Relaxed point defects in SiAu5Al12 (C2/m)

Each is one defect in a periodic cell, named by the atoms that it adds and removes. Nearby atoms may have rearranged, and its site needn't be the most stable one. Unless it was free, the lattice is the bulk crystal's, which may come from another functional.

One interstitial H atom (Al36Au15HSi3), relaxed in r2SCAN with the lattice free:
55
Lattice="1.1888 6.3601 6.9324 1.181 -6.346 6.921 12.267 0.0139 6.8524" pbc="T T T"
Au 2.447 -0.018 3.456
Al 1.235 -2.159 4.284
Al 4.892 -0.018 4.276
Al 1.22 2.117 4.315
Al 2.429 -4.255 6.018
Al 6.127 -2.144 6.012
Al 2.421 0.007 6.038
Al 9.76 -0.024 6.001
Al 6.13 2.122 6.013
Al 2.452 4.214 6.043
Au 4.844 -4.215 6.907
Au 1.244 -2.177 6.928
Si 4.893 -0.006 6.914
Au 1.205 2.132 6.935
Au 8.568 2.1 6.894
Au 4.891 4.218 6.915
Al 3.643 -2.122 7.822
Al 7.389 -0.025 7.788
Al 3.645 2.128 7.809
Al 4.849 -4.23 9.529
Al 8.548 -2.151 9.505
Al 12.267 -0.004 9.502
Al 8.553 2.123 9.513
Al 4.861 4.208 9.534
Al 4.886 -0.013 9.554
Au 11.02 -2.101 10.323
Au 11.021 2.087 10.341
Au 7.315 -4.273 10.354
Au 3.637 -2.108 10.39
Au 7.331 -0.012 10.368
Au 3.644 2.078 10.383
Au 7.327 4.244 10.37
Al 9.775 -4.262 11.161
Al 6.101 -2.144 11.215
Al 2.391 -0.016 11.228
Al 9.768 0.004 11.175
Al 6.101 2.123 11.217
Al 9.794 4.205 11.196
Al 10.799 -2.187 12.822
Al 7.231 0.017 12.949
Al 11.01 2.128 12.913
H 12.002 -1.175 13.662
Si 9.707 0.027 13.815
Au 9.758 4.208 13.816
Si 13.454 6.352 13.795
Al 12.2 -4.244 14.687
Al 8.505 -2.134 14.719
Al 4.873 -0.003 14.731
Al 8.473 2.143 14.71
Al 12.204 4.224 14.682
Al 12.219 0.195 14.782
Al 13.441 -2.14 16.425
Al 9.747 -0.015 16.447
Al 13.459 2.157 16.438
Au 12.211 -0.013 17.279
